Relaxed point defects in NbMo4B5 (I41/a)

Each is one defect in a periodic cell, named by the atoms that it adds and removes. Nearby atoms may have rearranged, and its site needn't be the most stable one. Unless it was free, the lattice is the bulk crystal's, which may come from another functional.

One interstitial H atom (B40HMo32Nb8), relaxed in r2SCAN with the lattice free:
81
Lattice="3.5105 -3.5087 -8.5565 -3.5102 3.5086 -8.5563 7.0152 7.0118 -0.0001" pbc="T T T"
Mo 2.823 2.096 -16.211
Mo 4.191 4.907 -16.214
B 0.712 1.396 -15.497
B 6.311 5.62 -15.512
B 2.11 0.715 -14.465
B 3.499 3.484 -14.518
B 4.919 6.32 -14.518
Mo 1.405 2.812 -13.764
Mo 5.639 4.186 -13.792
Nb 0.002 -0.002 -13.706
H 4.248 4.969 -12.867
Nb 3.498 3.483 -11.958
Mo 2.109 0.684 -11.929
Mo -0.698 2.1 -11.922
Mo 6.32 2.098 -11.921
Mo 0.698 4.911 -11.919
Mo 7.714 4.911 -11.919
Mo 4.928 6.36 -11.895
B 2.794 -1.401 -11.219
B 0.009 0.003 -11.193
B 4.228 1.391 -11.216
B 1.391 2.792 -11.217
B 5.637 4.206 -11.177
B 2.77 5.621 -11.175
B 4.222 8.421 -11.213
B 3.511 -0.004 -10.208
B 0.718 1.4 -10.184
B -2.112 2.799 -10.185
B 4.909 2.788 -10.178
B 2.107 4.217 -10.174
B 9.129 4.217 -10.188
B 6.308 5.612 -10.173
B 3.503 7.019 -10.195
Mo 1.408 -0.682 -9.476
Mo 5.615 0.679 -9.478
Mo 2.812 2.099 -9.48
Mo 4.205 4.91 -9.476
Mo 1.396 6.331 -9.471
Mo 5.616 7.7 -9.47
Nb -0.002 3.505 -9.426
Nb 7.023 3.502 -9.424
Nb 3.51 -0.003 -7.702
Mo 9.123 4.208 -7.651
Nb 3.51 7.013 -7.702
Mo 0.686 1.403 -7.648
Mo -2.1 2.813 -7.645
Mo 4.914 2.807 -7.646
Mo 2.102 4.199 -7.642
Mo 6.334 5.612 -7.648
B 5.615 0.708 -6.951
B 1.398 6.291 -6.951
B 1.401 -0.715 -6.938
B 2.797 2.108 -6.941
B 0.001 3.506 -6.918
B 7.017 3.512 -6.93
B 4.22 4.901 -6.944
B 5.618 7.729 -6.939
B 2.799 -1.398 -5.907
B 0.002 0 -5.928
B 4.216 1.393 -5.912
B 1.401 2.79 -5.909
B 5.614 4.228 -5.914
B 2.799 5.609 -5.911
B 4.227 8.412 -5.912
Mo 2.104 0.695 -5.204
Mo -0.682 2.105 -5.198
Mo 6.306 2.114 -5.226
Mo 0.685 4.91 -5.2
Mo 7.699 4.907 -5.202
Mo 4.911 6.318 -5.205
Nb 3.512 3.503 -5.148
Nb 0.001 0.001 -3.424
Mo 1.403 2.821 -3.374
Mo 5.617 4.19 -3.369
B 2.114 0.711 -2.665
B 4.905 6.3 -2.664
B 3.509 3.506 -2.643
B 2.793 2.105 -1.633
B 4.225 4.905 -1.634
Mo 0.698 1.405 -0.929
Mo 6.321 5.609 -0.927
